Relaxed surfaces of Ni4B3 (Pnma)

Miller indices refer to the conventional cell with roughly a = 11.8 Å, b = 3.0 Å, c = 6.5 Å. A slab's termination, or an adsorbate's site, needn't be the most stable one. Unless it was free, the lattice is the bulk crystal's, which may come from another functional.

A (013) slab with CO added as an adsorbate (B60CNi80O), relaxed in RPBE with the first 84 atoms held:
142
Lattice="11.2211 0 0 0 12.0516 0 0 0 22.0664" pbc="T T F"
Ni 3.322 1.889 5.977
Ni 7.221 2.374 6.003
Ni 1.61 3.652 6.003
Ni 8.932 4.136 5.977
B 3.525 6.494 5.964
Ni 1.603 7.561 5.986
Ni 7.214 10.517 5.986
B 9.135 11.584 5.964
B 5.283 2.8 6.061
B 10.893 3.226 6.061
B 9.241 6.235 6.147
B 3.63 11.842 6.147
Ni 5.603 6.627 6.214
Ni 11.214 11.45 6.214
B 1.964 0.256 6.28
B 7.671 0.45 6.297
Ni 5.479 0.646 6.255
Ni 11.09 5.38 6.255
B 2.061 5.576 6.297
B 7.575 5.77 6.28
Ni 3.959 8.432 6.415
Ni 9.569 9.645 6.415
Ni 9.57 1.539 6.606
Ni 3.96 4.487 6.606
Ni 7.86 7.773 6.722
B 5.946 8.705 6.652
B 0.336 9.372 6.652
Ni 2.249 10.304 6.722
Ni 0.858 1.725 7.33
Ni 6.469 4.3 7.33
Ni 10.302 7.486 7.475
Ni 4.692 10.592 7.475
B 2.766 2.998 7.611
B 8.376 3.028 7.611
B 0.993 6.495 7.583
B 6.603 11.582 7.583
B 6.761 6.324 7.849
B 1.15 11.754 7.849
Ni 4.814 2.429 7.932
Ni 10.425 3.596 7.932
B 10.626 0.334 8.021
B 5.015 5.692 8.021
Ni 3.067 6.657 8.017
Ni 8.677 11.42 8.017
Ni 3.086 0.615 8.088
Ni 8.696 5.411 8.088
Ni 1.382 8.494 8.234
Ni 6.993 9.583 8.234
B 5.218 0.445 8.321
B 10.828 5.581 8.321
B 3.382 8.984 8.277
B 8.992 9.093 8.277
Ni 7.154 1.438 8.434
Ni 1.544 4.588 8.434
Ni 5.335 7.762 8.565
Ni 10.945 10.316 8.565
Ni 9.598 1.755 9.282
Ni 3.987 4.271 9.282
Ni 7.816 7.466 9.321
Ni 2.205 10.611 9.321
B 9.768 6.523 9.438
B 4.158 11.554 9.438
B 0.395 2.97 9.452
B 6.006 3.056 9.452
Ni 2.354 2.438 9.585
Ni 7.965 3.588 9.585
B 4.308 6.299 9.65
B 9.918 11.779 9.65
Ni 0.636 0.64 9.768
Ni 6.247 5.386 9.768
Ni 0.64 6.666 9.798
Ni 6.251 11.412 9.798
B 8.19 0.273 9.916
B 2.579 5.753 9.916
Ni 10.143 8.464 9.981
Ni 4.533 9.613 9.981
B 2.729 0.498 10.128
B 8.339 5.528 10.128
B 0.881 8.996 10.114
B 6.492 9.082 10.114
Ni 4.681 1.44 10.245
Ni 10.292 4.585 10.245
Ni 2.899 7.78 10.284
Ni 8.51 10.297 10.284
Ni 7.163 1.737 11.004
Ni 1.55 4.287 11.004
Ni 10.959 10.613 11.134
B 7.276 6.471 11.245
Ni 5.333 7.474 11.174
B 1.668 11.609 11.25
Ni 11.111 2.468 11.334
B 9.113 2.963 11.292
B 3.506 3.055 11.292
Ni 5.508 3.557 11.33
Ni 3.82 5.383 11.547
B 1.866 6.352 11.542
Ni 9.408 6.646 11.478
Ni 3.797 11.421 11.497
B 7.477 11.72 11.542
Ni 9.427 0.625 11.551
Ni 7.678 8.457 11.63
Ni 2.08 9.622 11.646
B 5.73 0.29 11.716
B 0.123 5.729 11.721
B 4.087 9.068 11.921
B 0.285 0.466 11.99
B 5.892 5.543 11.981
B 9.725 9.026 11.954
Ni 2.19 1.455 12.099
Ni 7.802 4.574 12.097
Ni 0.419 7.754 12.247
Ni 6.033 10.316 12.206
Ni 4.638 1.758 12.839
Ni 10.24 4.28 12.847
B 6.549 2.677 12.916
B 0.933 3.345 12.918
Ni 2.931 7.537 12.925
Ni 8.524 10.513 12.959
Ni 8.533 2.406 13.152
Ni 2.919 3.61 13.154
B 10.527 6.278 13.285
B 4.825 6.448 13.279
Ni 6.988 6.694 13.306
Ni 1.415 11.397 13.318
B 10.43 11.606 13.269
B 4.918 11.821 13.283
B 3.256 0.221 13.44
Ni 6.884 0.6 13.35
Ni 1.279 5.418 13.355
B 8.856 5.825 13.417
B 7.224 8.827 13.51
B 1.565 9.254 13.488
B 8.963 0.468 13.605
Ni 10.89 1.537 13.582
Ni 5.28 4.472 13.583
B 3.356 5.538 13.602
Ni 9.164 7.915 13.591
Ni 10.865 9.685 13.565
Ni 5.266 8.412 13.654
Ni 3.589 10.161 13.674
C 4.484 9.335 15.152
O 4.56 9.323 16.32

A (013) slab with CO added as an adsorbate (B60CNi80O), relaxed in RPBE with the first 84 atoms held:
142
Lattice="11.2211 0 0 0 12.0516 0 0 0 22.0664" pbc="T T F"
Ni 3.322 1.889 5.977
Ni 7.221 2.374 6.003
Ni 1.61 3.652 6.003
Ni 8.932 4.136 5.977
B 3.525 6.494 5.964
Ni 1.603 7.561 5.986
Ni 7.214 10.517 5.986
B 9.135 11.584 5.964
B 5.283 2.8 6.061
B 10.893 3.226 6.061
B 9.241 6.235 6.147
B 3.63 11.842 6.147
Ni 5.603 6.627 6.214
Ni 11.214 11.45 6.214
B 1.964 0.256 6.28
B 7.671 0.45 6.297
Ni 5.479 0.646 6.255
Ni 11.09 5.38 6.255
B 2.061 5.576 6.297
B 7.575 5.77 6.28
Ni 3.959 8.432 6.415
Ni 9.569 9.645 6.415
Ni 9.57 1.539 6.606
Ni 3.96 4.487 6.606
Ni 7.86 7.773 6.722
B 5.946 8.705 6.652
B 0.336 9.372 6.652
Ni 2.249 10.304 6.722
Ni 0.858 1.725 7.33
Ni 6.469 4.3 7.33
Ni 10.302 7.486 7.475
Ni 4.692 10.592 7.475
B 2.766 2.998 7.611
B 8.376 3.028 7.611
B 0.993 6.495 7.583
B 6.603 11.582 7.583
B 6.761 6.324 7.849
B 1.15 11.754 7.849
Ni 4.814 2.429 7.932
Ni 10.425 3.596 7.932
B 10.626 0.334 8.021
B 5.015 5.692 8.021
Ni 3.067 6.657 8.017
Ni 8.677 11.42 8.017
Ni 3.086 0.615 8.088
Ni 8.696 5.411 8.088
Ni 1.382 8.494 8.234
Ni 6.993 9.583 8.234
B 5.218 0.445 8.321
B 10.828 5.581 8.321
B 3.382 8.984 8.277
B 8.992 9.093 8.277
Ni 7.154 1.438 8.434
Ni 1.544 4.588 8.434
Ni 5.335 7.762 8.565
Ni 10.945 10.316 8.565
Ni 9.598 1.755 9.282
Ni 3.987 4.271 9.282
Ni 7.816 7.466 9.321
Ni 2.205 10.611 9.321
B 9.768 6.523 9.438
B 4.158 11.554 9.438
B 0.395 2.97 9.452
B 6.006 3.056 9.452
Ni 2.354 2.438 9.585
Ni 7.965 3.588 9.585
B 4.308 6.299 9.65
B 9.918 11.779 9.65
Ni 0.636 0.64 9.768
Ni 6.247 5.386 9.768
Ni 0.64 6.666 9.798
Ni 6.251 11.412 9.798
B 8.19 0.273 9.916
B 2.579 5.753 9.916
Ni 10.143 8.464 9.981
Ni 4.533 9.613 9.981
B 2.729 0.498 10.128
B 8.339 5.528 10.128
B 0.881 8.996 10.114
B 6.492 9.082 10.114
Ni 4.681 1.44 10.245
Ni 10.292 4.585 10.245
Ni 2.899 7.78 10.284
Ni 8.51 10.297 10.284
Ni 7.158 1.736 10.999
Ni 1.552 4.288 11.003
Ni 5.342 7.464 11.132
Ni 10.95 10.613 11.127
B 7.277 6.468 11.247
B 1.663 11.611 11.243
B 9.116 2.973 11.306
B 3.504 3.063 11.289
Ni 5.503 3.558 11.336
Ni 11.11 2.462 11.355
Ni 3.819 5.396 11.549
B 1.869 6.36 11.541
Ni 9.407 6.646 11.476
Ni 3.797 11.438 11.478
B 7.478 11.724 11.544
Ni 9.433 0.642 11.562
Ni 7.678 8.455 11.633
Ni 2.07 9.625 11.632
B 5.731 0.297 11.714
B 0.124 5.731 11.717
B 0.277 0.47 11.981
B 5.892 5.558 11.985
B 9.727 9.021 11.951
B 4.118 9.053 11.954
Ni 2.196 1.46 12.095
Ni 7.802 4.567 12.099
Ni 0.418 7.756 12.233
Ni 6.023 10.325 12.231
Ni 4.634 1.746 12.845
Ni 10.242 4.308 12.828
B 6.554 2.679 12.915
B 0.939 3.344 12.916
Ni 2.923 7.566 12.958
Ni 8.521 10.498 12.961
Ni 2.929 3.622 13.15
Ni 8.535 2.4 13.166
B 10.423 11.599 13.207
Ni 1.284 5.429 13.349
B 10.533 6.296 13.288
B 4.823 6.478 13.271
Ni 7.013 6.675 13.316
Ni 1.403 11.408 13.308
B 4.918 11.794 13.286
B 3.254 0.207 13.421
Ni 6.873 0.602 13.355
B 8.867 5.828 13.421
B 7.207 8.819 13.506
B 1.596 9.25 13.501
B 8.923 0.423 13.565
Ni 5.286 4.494 13.584
B 3.362 5.559 13.603
Ni 9.168 7.921 13.591
Ni 5.269 8.403 13.565
Ni 10.88 9.68 13.559
Ni 3.552 10.163 13.59
Ni 10.962 1.554 13.695
C 10.967 2.006 15.433
O 10.978 2.264 16.556
